Relaxed structures: F-43m ZnTe(100) on I-43m Ca4Al6O13(100)

4 cells of ZnTe(100) on 1 of Ca4Al6O13(100), with [011] along [001]; the film is strained by +2.1% and +2.1% in the plane and −2.3% along its normal. The learned potential PET-MAD placed the film on the substrate, for up to three pairs of terminations. DFT then relaxed up to 6 Å on each side of the interface, with the rest of the substrate held and the rest of the film rigid, and the same atoms of each slab alone.

The interface (30 Al, 20 Ca, 65 O, 24 Te and 24 Zn atoms), relaxed in r2SCAN+rVV10:
163
Lattice="8.7841 0 0 0 8.7841 0 0 0 53.76" pbc="T T F"
O 0.798 2.04 7.126
Ca 3.032 1.887 7.202
Al 0.293 3.564 7.696
O 1.289 4.854 8.128
O 4.991 1.2 8.223
Ca 7.353 1.173 8.325
O 7.483 3.464 8.285
O 5.714 5.687 8.784
O 3.197 3.094 8.95
Al 2.229 4.425 9.531
Al 6.621 4.373 9.505
Al 4.478 2.107 9.642
Al 4.611 6.43 9.798
O 8.444 0.33 9.973
O 3.149 5.717 10.299
O 5.654 3.172 10.382
O 1.282 3.696 10.828
O 7.582 5.138 10.763
O 3.624 1.178 10.864
O 5.221 7.58 10.886
Ca 1.317 1.418 10.973
Ca 7.533 7.421 10.992
Al 0.001 4.402 11.786
Al 4.389 8.777 11.877
Ca 5.776 3.036 12.645
Ca 2.992 5.713 12.649
O 5.582 0.815 12.848
O 8.02 3.184 12.786
O 0.766 5.644 12.763
O 3.183 7.943 12.832
O 1.229 1.229 13.234
O 7.555 7.555 13.234
Al 2.196 0 14.021
Al 6.588 0 14.021
Al 0 2.196 14.021
O 4.392 4.392 14.021
Al 0 6.588 14.021
O 7.555 1.229 14.808
O 1.229 7.555 14.808
O 3.163 0.787 15.25
O 0.787 3.163 15.25
O 7.997 5.621 15.25
O 5.621 7.997 15.25
Ca 3.043 3.043 15.371
Ca 5.742 5.742 15.371
Al 4.392 0 16.217
Al 0 4.392 16.217
Ca 7.434 1.349 17.064
Ca 1.349 7.434 17.064
O 5.179 1.229 17.184
O 7.555 3.605 17.184
O 1.229 5.179 17.184
O 3.605 7.555 17.184
O 3.163 3.163 17.626
O 5.621 5.621 17.626
O 0 0 18.413
Al 4.392 2.196 18.413
Al 2.196 4.392 18.413
Al 6.588 4.392 18.413
Al 4.392 6.588 18.413
O 5.621 3.163 19.2
O 3.163 5.621 19.2
O 3.605 1.229 19.642
O 1.229 3.605 19.642
O 7.555 5.179 19.642
O 5.179 7.555 19.642
Ca 1.349 1.349 19.763
Ca 7.434 7.434 19.763
Al 4.392 0 20.609
Al 0 4.392 20.609
Ca 5.742 3.043 21.456
Ca 3.043 5.742 21.456
O 5.621 0.787 21.576
O 7.997 3.163 21.576
O 0.787 5.621 21.576
O 3.163 7.997 21.576
O 1.229 1.229 22.018
O 7.555 7.555 22.018
Al 2.196 0 22.805
Al 6.588 0 22.805
Al 0 2.196 22.805
O 4.392 4.392 22.805
Al 0 6.588 22.805
O 7.555 1.229 23.592
O 1.229 7.555 23.592
O 3.175 0.789 24.021
O 5.603 7.924 23.986
O 0.74 3.164 24.075
O 7.997 5.639 24.053
Ca 3.008 3.035 24.154
Ca 5.771 5.705 24.245
Al 4.421 8.775 24.949
Al 0.017 4.437 25.04
Ca 7.526 1.481 25.839
Ca 1.302 7.461 25.808
O 5.212 1.23 25.875
O 3.632 7.545 25.946
O 1.259 5.189 26
O 7.564 3.78 26.087
O 3.242 3.275 26.401
O 5.696 5.746 26.727
O 0.335 0.329 26.812
Al 4.375 2.149 27.117
Al 4.178 6.425 27.096
Al 2.167 4.385 27.269
Al 6.584 4.386 27.39
O 5.701 2.994 27.917
O 3.06 5.659 28.079
O 1.165 3.425 28.328
Ca 1.514 1.13 28.397
O 3.779 1.133 28.402
O 7.412 4.828 28.963
Al 8.615 3.597 29.375
Ca 5.755 1.439 29.507
O 8.046 1.978 29.748
Zn 6.242 5.45 30.397
Zn 0.257 1.519 31.34
Te 5.58 7.742 31.438
Te 1.103 7.915 31.44
Te 5.418 3.459 31.803
Te 0.986 3.96 31.838
Zn 7.716 7.909 33.019
Zn 3.281 7.965 32.957
Zn 7.573 3.627 33.307
Zn 3.277 3.674 33.265
Te 7.647 1.327 34.62
Te 3.258 1.368 34.575
Te 7.635 5.848 34.695
Te 3.254 5.887 34.654
Zn 1.054 1.414 36.121
Zn 5.447 1.414 36.121
Zn 1.054 5.806 36.121
Zn 5.447 5.806 36.121
Te 1.054 3.61 37.607
Te 5.447 3.61 37.607
Te 1.054 8.002 37.607
Te 5.447 8.002 37.607
Zn 3.251 3.61 39.093
Zn 7.643 3.61 39.093
Zn 3.251 8.002 39.093
Zn 7.643 8.002 39.093
Te 3.251 1.414 40.58
Te 7.643 1.414 40.58
Te 3.251 5.806 40.58
Te 7.643 5.806 40.58
Zn 1.054 1.414 42.066
Zn 5.447 1.414 42.066
Zn 1.054 5.806 42.066
Zn 5.447 5.806 42.066
Te 1.056 3.621 43.555
Te 5.45 3.6 43.555
Te 1.058 7.992 43.555
Te 5.448 8.013 43.555
Zn 3.254 3.612 45.057
Zn 7.644 3.614 45.059
Zn 3.252 8.006 45.059
Zn 7.646 8.004 45.057
Te 3.01 1.418 46.62
Te 7.896 1.415 46.615
Te 3.504 5.808 46.615
Te 7.402 5.81 46.62
Zn 5.453 1.41 46.659
Zn 1.061 5.802 46.659

The strained slab of F-43m ZnTe(100) alone (24 Te and 24 Zn atoms), relaxed in r2SCAN+rVV10:
48
Lattice="8.7841 0 0 0 8.7841 0 0 0 28.8" pbc="T T F"
Zn 1.06 1.432 6.819
Zn 5.453 5.825 6.82
Te 5.455 3.375 6.875
Te 1.062 3.882 6.875
Te 1.062 7.767 6.875
Te 5.454 8.274 6.876
Zn 3.259 3.627 8.428
Zn 7.651 3.628 8.428
Zn 3.258 8.02 8.428
Zn 7.651 8.019 8.428
Te 3.244 1.431 9.942
Te 7.662 1.431 9.942
Te 3.27 5.823 9.942
Te 7.636 5.823 9.942
Zn 1.061 1.429 11.427
Zn 5.453 1.429 11.427
Zn 1.061 5.821 11.427
Zn 5.453 5.821 11.427
Te 1.061 3.625 12.913
Te 5.453 3.625 12.913
Te 1.061 8.017 12.913
Te 5.453 8.017 12.913
Zn 3.257 3.625 14.4
Zn 7.649 3.625 14.4
Zn 3.257 8.017 14.4
Zn 7.649 8.017 14.4
Te 3.257 1.429 15.886
Te 7.649 1.429 15.886
Te 3.257 5.821 15.886
Te 7.649 5.821 15.886
Zn 1.061 1.429 17.372
Zn 5.453 1.429 17.372
Zn 1.061 5.821 17.372
Zn 5.453 5.821 17.372
Te 1.063 3.635 18.861
Te 5.456 3.615 18.861
Te 1.064 8.007 18.861
Te 5.455 8.027 18.861
Zn 3.26 3.626 20.363
Zn 7.651 3.628 20.366
Zn 3.259 8.02 20.366
Zn 7.652 8.018 20.363
Te 3.016 1.433 21.926
Te 7.902 1.43 21.922
Te 3.51 5.822 21.922
Te 7.408 5.825 21.926
Zn 5.459 1.424 21.966
Zn 1.067 5.816 21.966

The interface (30 Al, 20 Ca, 65 O, 24 Te and 24 Zn atoms), relaxed in r2SCAN+rVV10:
163
Lattice="8.7841 0 0 0 8.7841 0 0 0 56" pbc="T T F"
O 0.798 2.04 7.128
Ca 3.032 1.887 7.204
Al 0.293 3.564 7.698
O 1.289 4.854 8.13
O 4.991 1.2 8.224
Ca 7.353 1.173 8.327
O 7.483 3.464 8.286
O 5.714 5.687 8.786
O 3.197 3.094 8.951
Al 2.229 4.425 9.533
Al 6.621 4.373 9.507
Al 4.478 2.107 9.643
Al 4.611 6.43 9.8
O 8.444 0.33 9.975
O 3.149 5.717 10.301
O 5.654 3.172 10.384
O 1.282 3.696 10.829
O 7.582 5.138 10.764
O 3.624 1.178 10.865
O 5.221 7.58 10.887
Ca 1.317 1.418 10.974
Ca 7.533 7.421 10.993
Al 0.001 4.402 11.787
Al 4.389 8.777 11.879
Ca 5.776 3.036 12.646
Ca 2.992 5.713 12.651
O 5.582 0.815 12.85
O 8.02 3.184 12.788
O 0.766 5.644 12.765
O 3.183 7.943 12.833
O 1.229 1.229 13.236
O 7.555 7.555 13.236
Al 2.196 0 14.023
Al 6.588 0 14.023
Al 0 2.196 14.023
O 4.392 4.392 14.023
Al 0 6.588 14.023
O 7.555 1.229 14.809
O 1.229 7.555 14.809
O 3.163 0.787 15.252
O 0.787 3.163 15.252
O 7.997 5.621 15.252
O 5.621 7.997 15.252
Ca 3.043 3.043 15.372
Ca 5.742 5.742 15.372
Al 4.392 0 16.218
Al 0 4.392 16.218
Ca 7.434 1.349 17.065
Ca 1.349 7.434 17.065
O 5.179 1.229 17.185
O 7.555 3.605 17.185
O 1.229 5.179 17.185
O 3.605 7.555 17.185
O 3.163 3.163 17.628
O 5.621 5.621 17.628
O 0 0 18.415
Al 4.392 2.196 18.415
Al 2.196 4.392 18.415
Al 6.588 4.392 18.415
Al 4.392 6.588 18.415
O 5.621 3.163 19.202
O 3.163 5.621 19.202
O 3.605 1.229 19.644
O 1.229 3.605 19.644
O 7.555 5.179 19.644
O 5.179 7.555 19.644
Ca 1.349 1.349 19.764
Ca 7.434 7.434 19.764
Al 4.392 0 20.611
Al 0 4.392 20.611
Ca 5.742 3.043 21.457
Ca 3.043 5.742 21.457
O 5.621 0.787 21.577
O 7.997 3.163 21.577
O 0.787 5.621 21.577
O 3.163 7.997 21.577
O 1.229 1.229 22.02
O 7.555 7.555 22.02
Al 2.196 0 22.807
Al 6.588 0 22.807
Al 0 2.196 22.807
O 4.392 4.392 22.807
Al 0 6.588 22.807
O 7.555 1.229 23.594
O 1.229 7.555 23.594
O 3.196 0.822 23.993
O 0.802 3.175 24.01
O 5.591 7.959 24.02
Ca 5.798 5.709 24.109
O 8.035 5.681 24.081
Ca 3.035 3.041 24.289
Al 4.384 0.013 24.983
Al 0.015 4.39 24.978
Ca 1.175 7.396 25.831
Ca 7.48 1.43 25.862
O 7.467 3.713 25.864
O 5.172 1.212 25.97
O 1.285 5.062 25.967
O 3.511 7.649 26.019
O 5.453 5.578 26.4
O 3.09 3.01 26.653
O 0.396 0.388 26.794
Al 4.063 6.362 26.976
Al 6.578 4.461 27.175
Al 4.479 2.113 27.296
Al 2.07 4.294 27.329
O 5.825 3.067 27.937
O 2.971 5.627 28.018
Ca 1.714 1.248 28.255
O 7.564 5.213 28.391
O 1.027 3.435 28.481
O 3.944 1.289 28.738
Al 8.421 4.056 29.267
Ca 5.591 2.205 29.963
Te 8.008 8.564 30.328
O 7.7 3.262 30.596
Te 3.274 4.29 30.759
Zn 8.292 1.917 31.766
Zn 7.932 7.093 32.339
Zn 3.584 5.971 32.558
Zn 3.481 2.749 32.742
Te 5.822 2.078 33.645
Te 1.212 2.082 33.779
Te 1.304 6.531 33.761
Te 5.788 6.531 33.782
Zn 5.717 4.239 35.205
Zn 1.258 4.313 35.242
Zn 5.671 8.767 35.237
Zn 1.293 8.693 35.276
Te 3.487 4.312 36.728
Te 7.879 4.312 36.728
Te 3.487 8.704 36.728
Te 7.879 8.704 36.728
Zn 3.487 2.116 38.214
Zn 7.879 2.116 38.214
Zn 3.487 6.508 38.214
Zn 7.879 6.508 38.214
Te 1.29 2.116 39.7
Te 5.683 2.116 39.7
Te 1.29 6.508 39.7
Te 5.683 6.508 39.7
Zn 1.29 4.312 41.187
Zn 5.683 4.312 41.187
Zn 1.29 8.704 41.187
Zn 5.683 8.704 41.187
Te 3.487 4.312 42.673
Te 7.879 4.312 42.673
Te 3.487 8.704 42.673
Te 7.879 8.704 42.673
Zn 3.485 2.138 44.149
Zn 7.877 6.53 44.149
Zn 7.878 2.094 44.152
Zn 3.486 6.486 44.152
Te 1.292 2.121 45.657
Te 5.681 2.126 45.656
Te 1.289 6.518 45.656
Te 5.684 6.513 45.657
Zn 0.695 4.323 46.997
Zn 6.285 4.321 47.001
Zn 1.893 8.713 47.001
Zn 5.087 8.715 46.997
Te 7.883 4.295 48.913
Te 3.491 8.687 48.913

The strained slab of F-43m ZnTe(100) alone (24 Te and 24 Zn atoms), relaxed in r2SCAN+rVV10:
48
Lattice="8.7841 0 0 0 8.7841 0 0 0 32" pbc="T T F"
Te 3.498 4.297 6.773
Te 7.89 8.69 6.773
Zn 7.893 1.504 8.677
Zn 3.5 2.703 8.68
Zn 3.501 5.895 8.677
Zn 7.892 7.095 8.679
Te 1.304 2.105 10.04
Te 5.698 2.105 10.04
Te 1.305 6.497 10.039
Te 5.696 6.497 10.04
Zn 1.285 4.302 11.543
Zn 5.721 4.301 11.543
Zn 1.329 8.693 11.543
Zn 5.677 8.694 11.543
Te 3.503 4.303 13.027
Te 7.895 4.303 13.027
Te 3.503 8.695 13.027
Te 7.895 8.695 13.027
Zn 3.503 2.107 14.513
Zn 7.895 2.107 14.513
Zn 3.503 6.499 14.513
Zn 7.895 6.499 14.513
Te 1.307 2.107 15.999
Te 5.699 2.107 15.999
Te 1.307 6.499 15.999
Te 5.699 6.499 15.999
Zn 1.307 4.303 17.485
Zn 5.699 4.303 17.485
Zn 1.307 8.695 17.485
Zn 5.699 8.695 17.485
Te 3.503 4.303 18.972
Te 7.895 4.303 18.972
Te 3.503 8.695 18.972
Te 7.895 8.695 18.972
Zn 3.502 2.129 20.448
Zn 7.894 6.521 20.448
Zn 7.895 2.085 20.451
Zn 3.503 6.477 20.451
Te 1.309 2.112 21.955
Te 5.698 2.117 21.954
Te 1.306 6.509 21.954
Te 5.701 6.504 21.955
Zn 0.711 4.313 23.296
Zn 6.302 4.311 23.3
Zn 1.91 8.703 23.3
Zn 5.103 8.705 23.296
Te 7.9 4.286 25.212
Te 3.508 8.678 25.212
